Relaxed structures: amorphous Si oxynitride with 28% N

A learned potential made each cell by melting and quenching, and DFT then relaxed it at 0 K.

A cell of the glass, with its volume free (N18O47Si37), relaxed in r2SCAN+rVV10:
102
Lattice="11.0075 0 0 0 11.0075 0 0 0 11.0075" pbc="T T T"
Si 3.181 0.457 0.132
O 6.808 7.787 0.075
O 10.435 9.104 0.356
O 10.112 4.355 0.57
O 7.024 3.992 0.714
Si 1.393 7.543 0.67
O 2.688 6.605 0.796
N 8.809 1.958 0.888
Si 7.104 2.334 0.864
Si 1.887 2.355 0.944
O 1.985 3.955 1.009
Si 3.127 5.081 0.999
O 0.104 6.621 0.964
O 0.392 2.032 1.362
Si 9.961 5.65 1.527
N 3.133 1.38 1.643
O 8.559 6.486 1.627
Si 7.131 7.241 1.568
O 6.07 1.699 1.922
Si 10.055 1.439 1.998
Si 10.81 9.341 1.951
O 6.022 6.229 2.138
N 1.455 8.698 2.067
O 4.708 10.485 2.201
O 10.36 10.867 2.219
O 6.852 8.616 2.411
Si 4.613 1.103 2.451
O 3.777 5.115 2.453
O 10.314 5.103 3
Si 4.678 6.339 3.019
O 9.959 8.475 3.027
Si 5.491 9.316 2.996
N 4.205 8.053 3.1
O 10.001 2.164 3.403
Si 2.51 8.358 3.517
N 4.742 1.498 4.113
O 2.01 6.998 4.343
N 6.279 10.267 4.261
O 7.769 1.659 4.365
Si 9.826 5.203 4.537
O 4.774 5.848 4.541
O 8.984 6.596 4.642
Si 9.647 8.079 4.567
Si 6.345 0.96 4.668
Si 9.232 2.305 4.812
O 2.51 9.494 4.756
O 8.984 3.92 5.004
O 6.468 7.73 5.014
O 1.979 1.251 5.177
O 8.669 9.177 5.21
Si 7.073 9.195 5.317
Si 3.633 1.334 5.428
O 0.174 5.388 5.443
O 10.983 8.038 5.478
Si 1.007 6.774 5.636
Si 5.237 6.897 5.653
N 10.239 1.713 6.025
Si 3.274 9.466 6.249
O 6.331 1.167 6.298
Si 0.81 1.645 6.261
O 3.696 2.678 6.344
N 4.064 7.911 6.346
N 4.112 10.932 6.368
O 5.781 5.876 6.755
O 6.602 9.597 6.794
Si 5.706 10.904 7.083
N 1.594 6.805 7.269
O 8.32 5.615 7.636
Si 3.114 7.496 7.716
N 1.564 1.867 7.807
Si 3.152 2.683 7.874
N 2.658 9.189 7.904
Si 6.776 6.007 7.975
O 3.23 4.217 8.4
O 6.815 7.552 8.505
O 10.408 8.243 8.518
Si 0.532 7.061 8.639
O 4.289 1.938 8.727
O 5.937 11 8.654
O 10.812 5.608 8.842
O 3.908 6.646 8.847
Si 9.207 5.41 8.999
N 6.026 4.917 9.092
Si 4.309 5.114 9.245
Si 0.821 1.284 9.315
N 0.412 10.572 9.293
Si 1.843 9.483 9.375
Si 5.433 1.196 9.579
N 8.617 3.924 9.578
O 8.532 9.369 9.695
Si 10.179 9.386 9.727
O 10.603 2.228 9.783
Si 7.739 7.931 9.78
O 8.775 6.671 9.949
N 1.409 7.884 9.939
Si 6.968 3.873 10.044
N 6.58 2.207 10.206
N 2.093 1.574 10.424
Si 9.586 3.071 10.732
O 2.702 9.99 10.672
O 4.744 0.444 10.809
O 4.128 4.727 10.801

A cell of the glass, with its volume free (N18O45Si36), relaxed in r2SCAN+rVV10:
99
Lattice="10.7475 0 0 0 10.7475 0 0 0 10.7475" pbc="T T T"
O 10.186 2.871 0.11
N 2.089 7.312 0.106
O 5.446 0.932 0.216
Si 10.045 1.281 0.166
O 8.704 7.643 0.225
O 0.521 5.27 0.266
Si 5.431 10.127 0.542
Si 2.827 8.728 0.748
O 1.82 10.003 0.862
Si 6.235 2.321 0.989
Si 1.614 6.02 1.231
Si 7.744 8.557 1.156
N 7.598 3.826 1.32
O 4.757 2.892 1.564
N 10.494 0.964 1.761
N 2.827 4.911 1.784
O 6.781 7.595 2.004
Si 1.185 0.098 2.074
N 2.015 1.912 2.15
O 8.609 9.512 2.13
O 5.45 9.929 2.146
O 7.063 1.439 2.157
Si 3.258 3.116 2.162
O 3.286 8.423 2.308
O 10.34 3.764 2.389
Si 8.731 4.134 2.463
O 0.984 6.856 2.52
Si 0.389 2.37 2.603
O 8.787 5.719 2.799
O 5.367 5.73 2.967
Si 3.83 5.265 3.175
Si 4.435 9.215 3.152
N 0.58 9.672 3.245
Si 6.197 7.049 3.404
Si 9.522 9.715 3.468
Si 7.459 1.435 3.727
Si 0.627 7.946 3.715
O 8.258 3.14 3.788
N 3.612 3.681 3.781
O 3.83 10.445 3.999
N 9.691 8.023 4.087
O 5.22 8.174 4.071
N 8.868 0.436 4.235
O 0.31 2.122 4.179
Si 8.869 6.532 4.216
O 3.323 6.261 4.319
O 7.315 6.886 4.546
Si 4.491 1.029 4.649
N 6.054 1.391 4.653
O 1.278 7.378 5.133
Si 9.989 1.429 5.24
O 9.467 5.321 5.177
N 3.099 1.684 5.398
Si 3.259 3.444 5.41
Si 8.695 3.856 5.375
O 7.181 4.46 5.566
Si 2.452 6.383 5.656
O 0.338 0.426 5.93
O 2.475 9.778 6.142
Si 1.923 0.585 6.187
N 9.312 2.598 6.189
O 4.648 3.804 6.196
N 2.206 4.673 6.225
Si 6.116 4.119 6.665
N 3.434 7.273 6.86
Si 3.031 8.934 7.407
O 5.863 5.617 7.495
O 6.832 3.104 7.633
N 2.152 1.187 7.723
Si 4.3 6.291 7.942
Si 2.004 4.653 7.981
O 4.047 10.015 8.144
O 4.787 1.784 8.249
O 1.319 6.067 8.337
O 7.899 7.204 8.432
O 7.011 0.554 8.547
O 3.555 4.977 8.529
Si 3.586 0.796 8.595
O 1.941 8.655 8.571
Si 6.313 2.013 8.71
N 1.086 3.519 8.931
Si 6.557 6.476 8.861
O 5.121 7.254 8.979
O 8.882 9.507 8.969
Si 1.464 1.8 9.122
O 10.477 7.55 9.247
Si 1.295 7.372 9.31
Si 8.984 7.962 9.406
O 9.061 4.63 9.627
O 0.275 0.859 9.69
Si 7.799 10.47 9.668
O 2.853 1.388 9.969
Si 10.594 4.168 10.026
N 6.677 2.83 10.118
O 6.71 5.511 10.088
Si 7.64 4.205 10.44
O 8.582 0.764 10.609
O 4.136 9.299 10.743
N 6.876 9.456 10.713

A cell of the glass, with its volume free (N18O47Si37), relaxed in r2SCAN+rVV10:
102
Lattice="10.8242 0 0 0 10.8242 0 0 0 10.8242" pbc="T T T"
N 1.424 0.438 0.043
O 3.752 2.176 0.118
Si 3.114 0.659 0.196
N 1.063 5.293 0.408
Si 0.122 3.846 0.722
Si 8.386 6.439 1.043
N 7.107 7.627 0.968
Si 8.156 0.462 1.196
O 8.109 2.134 1.19
O 0.504 2.386 1.225
O 9.75 0.182 1.322
Si 0.411 0.787 1.34
Si 7.241 3.527 1.322
O 3.804 0.013 1.503
O 7.98 4.962 1.544
O 9.799 6.949 1.695
Si 0.317 6 1.833
N 10.568 4.457 2.257
N 7.379 10.172 2.321
Si 6.657 8.576 2.437
O 1.077 0.26 2.692
O 6.645 3.304 2.828
O 2.361 8.951 2.751
Si 3.623 9.965 2.822
O 1.324 6.664 2.854
N 4.983 8.833 3.139
O 8.327 1.359 3.662
Si 10.669 3.647 3.726
O 7.456 7.729 3.67
Si 1.676 7.918 3.783
Si 7.703 10.736 3.922
O 0.831 2.349 4.009
Si 7.737 2.825 3.954
N 3.282 0.351 4.11
Si 1.516 0.846 4.131
O 9.116 3.576 4.192
O 0.324 8.432 4.548
O 6.262 0.166 4.63
O 8.949 9.979 4.639
Si 4.529 8.174 4.74
O 0.404 4.737 4.757
O 4.364 4.358 4.879
N 2.913 7.479 4.893
Si 4.697 0.261 5.161
N 5.563 6.878 5.213
Si 7.243 7.143 5.221
O 0.643 0.058 5.294
O 6.875 2.897 5.282
Si 10.385 9.639 5.352
Si 5.357 3.272 5.664
O 4.553 9.527 5.702
O 8.023 5.78 5.775
Si 4.811 5.561 5.992
N 4.701 1.744 6.095
Si 0.671 4.442 6.3
O 7.482 8.348 6.295
O 1.799 3.247 6.455
Si 2.407 6.939 6.451
O 1.244 5.872 6.691
O 5.687 4.445 6.789
O 9.875 9.204 6.861
N 10.058 4.037 7.23
Si 8.696 5.135 7.176
N 3.806 6.24 7.179
O 1.735 8.18 7.204
Si 8.326 9.091 7.459
O 9.409 6.468 7.749
Si 4.689 1.597 7.785
O 7.89 10.625 7.783
Si 1.93 2.683 7.976
O 5.347 0.154 8.071
O 3.126 1.672 8.216
O 4.256 8.613 8.213
O 7.667 4.545 8.305
N 0.528 1.814 8.441
N 5.351 2.816 8.72
Si 4.162 7.049 8.665
Si 10.652 3.39 8.768
Si 1.428 8.198 8.796
O 1.317 9.819 8.815
O 8.053 2.128 8.923
N 1.492 4.063 8.935
N 8.073 8.295 9.015
Si 6.95 3.325 9.119
Si 4.782 9.851 9.068
Si 8.331 0.543 9.161
Si 9.354 7.178 9.18
Si 0.609 0.341 9.333
O 5.621 6.814 9.428
O 9.844 0.089 9.486
N 2.588 6.979 9.464
O 0.023 7.704 9.462
O 3.615 10.556 9.841
Si 2.183 5.314 9.94
Si 6.692 7.943 10.084
Si 4.657 3.343 10.235
O 9.957 3.625 10.224
O 3.714 4.683 10.205
O 5.789 9.277 10.176
O 8.795 6.183 10.312
O 7.579 0.139 10.538
N 6.298 3.657 10.747

A cell of the glass, with its volume free (N18O47Si37), relaxed in r2SCAN+rVV10:
102
Lattice="11.2976 0 0 0 11.2976 0 0 0 11.2976" pbc="T T T"
N 9.277 4.156 0.043
Si 4.099 5.795 0.141
N 6.063 9.166 0.076
O 1.501 1.181 0.273
N 3.962 0.214 0.739
O 8.758 10.008 0.653
Si 11.29 1.022 0.814
O 5.398 5.205 0.896
Si 10.336 9.64 0.999
Si 4.921 10.04 1.104
Si 7.333 9.52 1.223
O 5.294 2.593 1.332
O 3.073 6.392 1.253
Si 8.92 4.659 1.545
O 11.025 2.335 1.669
O 11.055 10.968 1.698
Si 4.2 1.545 1.877
Si 5.829 4.037 1.926
O 9.036 6.277 1.85
O 4.107 8.848 1.902
N 6.279 10.632 1.986
O 10.299 8.513 2.154
N 7.416 4.178 2.338
O 7.632 8.353 2.31
Si 3.38 7.467 2.427
O 2.878 2.426 2.453
Si 9.043 7.631 2.672
O 1.97 8.033 2.966
N 9.668 4.183 3.125
Si 10.664 2.855 3.16
N 4.525 0.743 3.344
O 5.072 4.144 3.359
Si 6.164 0.095 3.46
O 7.389 1.146 3.645
O 4.169 6.604 3.6
Si 2.326 3.062 3.849
O 0.779 3.282 3.829
Si 8.112 4.284 3.922
N 10.172 1.46 4.045
N 1.597 10.667 3.966
Si 3.098 0.233 4.176
O 9.209 7.718 4.323
Si 1.73 8.867 4.325
O 10.154 10.203 4.28
Si 11.226 0.095 4.396
Si 4.334 5.155 4.361
O 2.916 4.369 4.552
Si 8.574 1.508 4.743
O 7.44 5.607 4.716
O 6.334 10.448 4.764
O 2.499 1.708 4.963
O 8.156 3.077 5.037
O 0.406 8.303 5.033
Si 10.177 8.78 5.069
O 2.892 8.34 5.322
O 3.864 10.682 5.263
N 5.1 5.196 5.905
Si 6.486 6.284 5.889
O 0.334 0.484 5.964
N 8.361 0.471 6.115
N 5.573 7.857 6.08
Si 6.816 10.989 6.21
Si 1.552 1.415 6.469
Si 3.908 8.053 6.553
O 9.877 9.242 6.594
Si 4.091 11.017 6.796
O 5.53 0.438 6.93
O 1.074 2.887 6.934
N 7.4 9.748 7.195
Si 8.952 10.446 7.161
N 7.42 6.725 7.322
N 2.642 0.483 7.387
O 3.441 6.683 7.369
Si 6.621 8.279 7.394
Si 4.336 5.293 7.472
N 3.735 9.504 7.537
O 3.551 3.966 8.024
Si 2.397 10.265 8.239
O 1.008 9.366 8.32
Si 0.33 3.082 8.412
O 11.22 1.516 8.644
O 5.506 5.427 8.581
O 9.46 10.959 8.603
O 10.366 4.018 8.679
Si 7.073 5.86 8.777
O 5.774 8.469 8.762
O 7.897 4.536 8.971
Si 9.841 1.028 9.379
O 8.738 2.179 9.402
O 1.442 3.533 9.466
Si 3.042 3.482 9.513
Si 9.089 3.78 9.767
Si 0.888 9.631 9.94
N 2.333 10.573 9.933
O 3.431 1.942 9.964
O 7.123 6.828 10.112
Si 5.884 7.897 10.261
O 3.462 4.578 10.612
O 4.504 7.091 10.57
Si 2.828 0.66 10.82
O 10.286 0.752 10.891
N 11.137 9.088 10.958

A cell of the glass, with its volume free (N18O45Si36), relaxed in r2SCAN+rVV10:
99
Lattice="10.7742 0 0 0 10.7742 0 0 0 10.7742" pbc="T T T"
O 0.697 4.619 0.02
Si 0.435 3.056 0.348
Si 1.902 5.673 0.292
N 9.596 8.924 0.271
Si 7.148 5.199 0.508
N 7.056 8.395 0.489
O 1.454 9.095 0.529
Si 5.594 7.536 0.646
O 3.654 10.642 0.627
O 8.132 0.356 0.817
Si 8.667 7.748 1.188
Si 7.266 9.854 1.343
O 6.572 3.972 1.383
N 4.349 8.224 1.397
Si 0.142 8.849 1.432
N 7.99 6.198 1.626
O 0.502 2.701 1.911
O 1.803 5.952 1.898
O 10.264 7.365 1.863
Si 4.343 9.825 1.923
O 8.622 2.683 2.201
N 5.997 10.375 2.315
O 8.303 8.986 2.476
Si 7.185 3.28 2.686
Si 10.033 3.182 2.805
N 10.064 4.922 2.893
N 0.182 9.669 2.972
O 6.222 2.103 3.092
Si 8.541 5.629 3.194
Si 0.789 5.796 3.174
O 3.658 10.21 3.41
Si 6.58 0.612 3.597
Si 9.311 9.762 3.582
N 8.324 0.329 3.937
N 7.566 4.395 3.923
O 0.945 7.178 4.077
N 10.225 2.419 4.312
O 1.278 4.633 4.254
O 8.537 6.759 4.332
Si 0.603 8.711 4.511
Si 4.36 10.215 4.911
N 5.662 0.532 5.046
N 9.759 8.951 4.993
Si 9.081 1.402 5.083
Si 0.261 3.67 5.149
O 4.967 8.717 5.086
Si 7.915 3.934 5.589
Si 8.905 7.667 5.612
N 7.711 2.228 5.684
N 9.641 4.423 5.942
O 1.423 9.146 5.868
O 1.412 3.057 6.116
O 5.37 6.416 6.065
O 7.538 8.255 6.189
O 3.795 4.361 6.296
O 3.483 10.466 6.285
O 9.819 0.747 6.389
Si 6.503 1.203 6.402
Si 4.889 7.872 6.462
O 6.72 4.434 6.606
Si 5.204 5.024 6.837
O 9.778 6.953 6.771
Si 2.285 4.19 6.894
O 3.333 7.829 6.92
O 1.221 5.456 6.96
Si 2.614 9.287 7.03
Si 10.35 5.482 7.11
O 7.21 10.719 7.189
Si 7.191 9.132 7.504
O 5.691 2.002 7.569
O 5.671 8.586 7.737
Si 9.983 1.3 7.908
O 9.121 2.706 8.039
O 0.799 1.479 8.112
O 2.412 3.601 8.402
O 4.876 5.299 8.393
O 9.981 5.033 8.62
O 8.292 8.755 8.626
O 3.301 1.223 8.923
Si 2.003 2.138 8.94
O 0.243 8.797 8.857
N 2.755 9.474 8.871
N 9.451 0.304 9.21
Si 5.76 1.865 9.209
Si 9.12 3.818 9.275
Si 9.58 9.379 9.411
O 5.368 0.29 9.592
O 7.281 1.952 9.756
Si 1.599 8.531 9.764
Si 3.757 10.673 9.76
O 5.08 3.206 9.879
O 7.888 4.667 9.931
Si 4.701 4.807 9.924
O 1.766 6.932 10.037
Si 8.635 1.3 10.354
O 1.611 2.175 10.494
N 9.663 2.727 10.506
O 3.295 4.96 10.681
N 5.721 5.976 10.762

A cell of the glass, with its volume free (N18O47Si37), relaxed in r2SCAN+rVV10:
102
Lattice="11.2274 0 0 0 11.2274 0 0 0 11.2274" pbc="T T T"
Si 7.969 3.871 0.006
Si 7.263 10.738 0.032
Si 10.905 2.808 0.075
O 5.769 10.081 0.092
O 9.293 2.943 0.216
O 8.742 9.988 0.252
O 6.593 3.211 0.422
N 0.459 4.347 0.352
N 4.72 7.49 0.363
Si 1.388 8.368 0.618
O 7.155 0.791 0.982
O 8.113 5.138 1.039
O 11.193 1.491 1.097
Si 5.914 1.898 1.109
Si 9.13 6.381 1.125
O 2.677 8.691 1.536
O 0.113 8.331 1.607
O 8.748 7.853 1.753
Si 4.149 7.993 1.87
Si 0.295 4.843 2.001
O 10.337 5.93 2.112
Si 11.18 0.693 2.484
O 1.655 5.484 2.516
Si 10.015 8.624 2.451
N 5.367 2.12 2.617
O 3.987 6.627 2.728
O 4.967 9.101 2.715
O 10.278 10.35 2.78
O 11.054 3.578 2.915
O 1.421 0.351 3.021
O 3.695 4.095 3.426
Si 3.008 5.543 3.401
Si 5.166 3.396 3.578
N 10.268 1.281 3.84
O 9.862 8.076 3.983
O 3.741 11.138 3.988
Si 10.242 2.983 4.196
Si 4.444 9.66 4.171
O 8.742 3.487 4.327
Si 2.289 0.407 4.427
Si 9.846 11.002 4.448
O 3.306 8.566 4.581
N 8.32 10.278 4.622
N 6.07 4.069 4.724
O 2.556 6.038 4.87
O 2.029 1.833 5.174
Si 9.234 8.88 5.244
Si 7.591 4.166 5.293
N 5.563 9.737 5.364
O 8.152 5.716 5.51
O 11.06 3.239 5.552
Si 2.808 7.445 5.617
Si 6.936 10.457 5.557
O 1.796 10.599 5.552
N 10.53 9.945 5.696
O 1.351 8.02 6.118
Si 1.065 2.508 6.322
O 8.249 8.161 6.269
Si 0.885 9.567 6.339
O 7.799 3.522 6.804
Si 7.898 6.641 6.798
O 3.924 7.179 6.765
O 7.258 0.003 6.922
O 1.789 3.649 7.153
O 0.386 1.409 7.347
O 4.122 4.624 7.567
N 6.451 6.139 7.634
Si 4.704 6.117 7.727
O 1.12 9.742 7.945
N 8.845 6.435 8.223
O 9.219 1.981 8.332
Si 7.911 2.922 8.275
Si 2.942 3.763 8.304
Si 6.68 0.304 8.411
O 6.614 1.936 8.573
Si 10.695 1.429 8.695
N 3.435 2.281 8.792
N 5.079 11.155 8.926
Si 7.503 5.677 8.963
O 0.128 6.085 9.185
Si 10.008 6.999 9.324
N 10.107 8.72 9.291
Si 0.292 9.743 9.316
N 4.402 6.537 9.35
O 6.056 8.583 9.362
N 10.537 11.138 9.43
N 7.869 4.118 9.498
O 2.272 4.656 9.511
Si 4.487 1.421 9.578
N 7.707 10.864 9.553
O 0.123 2.431 9.799
O 3.515 9.062 9.921
Si 5.012 9.736 9.882
Si 9.207 10.127 9.861
Si 5.705 7.231 10.243
Si 1.147 5.448 10.318
O 7.041 6.393 10.352
Si 3.415 7.432 10.39
O 1.073 9.515 10.726
O 9.628 6.626 10.855
N 1.87 6.936 10.964
O 4.815 1.491 11.143
